Relaxed point defects in HfTi5C4 (C2/m)

Each is one defect in a periodic cell, named by the atoms that it adds and removes. Nearby atoms may have rearranged, and its site needn't be the most stable one. Unless it was free, the lattice is the bulk crystal's, which may come from another functional.

One interstitial Ga atom (C32GaHf8Ti40), relaxed in r2SCAN with the lattice free:
81
Lattice="-13.5179 0 -0.0564 15.0856 -6.2715 -6.0173 -30.1712 0 12.0345" pbc="T T T"
C 1.081 -4.715 -4.529
Ti 3.119 -4.715 -4.243
Ga 5.331 -4.715 -3.494
Ti -5.85 -4.715 -3.021
Ti -1.735 -4.715 -1.953
Ti -8.484 -3.088 -1.855
C 0.386 -4.715 -1.623
C -6.337 -3.136 -1.584
Ti -11.028 -4.715 -0.925
Ti -4.275 -3.141 -0.874
Ti -11.048 -1.577 -0.944
C -2.186 -3.153 -0.602
C -8.951 -1.559 -0.595
C -8.946 -4.715 -0.525
Hf -6.744 -4.715 0.013
Hf 0.005 -3.146 -0.023
Hf -6.745 -1.571 0
C -11.376 -0.011 0.449
C -11.332 -3.136 0.538
C -4.556 -4.715 0.594
C -4.561 -1.578 0.569
Ti -2.474 -1.581 0.844
Ti -9.23 -0.035 0.775
Ti -2.463 -4.715 0.855
Ti -9.242 -3.135 0.881
C -13.893 -4.715 1.526
C -13.901 -1.571 1.521
C -7.125 -3.143 1.609
C -7.095 -0.014 1.591
Ti -11.807 -4.715 1.883
Ti -5.017 -3.141 1.933
Ti -11.798 -1.526 1.859
Ti -5.003 -0.009 1.907
Ti -14.316 -3.137 2.943
Ti -14.342 -0.004 2.945
Ti -21.041 -4.715 2.97
Ti -21.057 -1.556 2.973
Ti -16.846 -4.715 4.031
Ti -23.559 -3.144 4.027
Ti -16.831 -1.564 4.048
Ti -23.57 -0.071 4.163
C -14.728 -4.715 4.361
C -21.462 -3.147 4.391
C -14.712 -1.572 4.375
C -21.422 -0.022 4.433
Ti -26.156 -4.715 5.045
Ti -19.379 -3.14 5.11
Ti -26.134 -1.582 5.073
Ti -19.361 -0.017 5.143
C -24.037 -4.715 5.351
C -17.296 -3.141 5.382
C -24.036 -1.599 5.422
C -17.272 -0.006 5.415
Hf -21.843 -4.715 5.989
Hf -15.127 -3.139 5.955
Hf -21.83 -1.587 6.018
Hf -15.081 -0.012 5.995
C -26.462 -3.147 6.466
C -19.662 -4.715 6.563
C -19.646 -1.581 6.586
C -26.417 -0.022 6.556
Ti -17.594 -4.715 6.838
Ti -24.316 -3.123 6.792
Ti -17.56 -1.577 6.862
Ti -24.328 -0.023 6.899
C -28.987 -1.587 7.538
C -22.181 -3.144 7.608
C -22.211 -0.016 7.626
Ti -20.088 -3.149 7.924
Ti -26.884 -1.633 7.876
Ti -20.103 -0.017 7.951
Ti -29.427 -3.154 8.962
Ti -36.142 -1.602 8.99
Ti -29.401 -0.021 8.96
Ti -38.644 -0.014 10.044
Ti -31.917 -1.595 10.065
C -29.798 -1.586 10.392
C -36.548 -0.011 10.408
Ti -34.465 -0.018 11.127
C -32.381 -0.017 11.399
Hf -30.212 -0.02 11.972
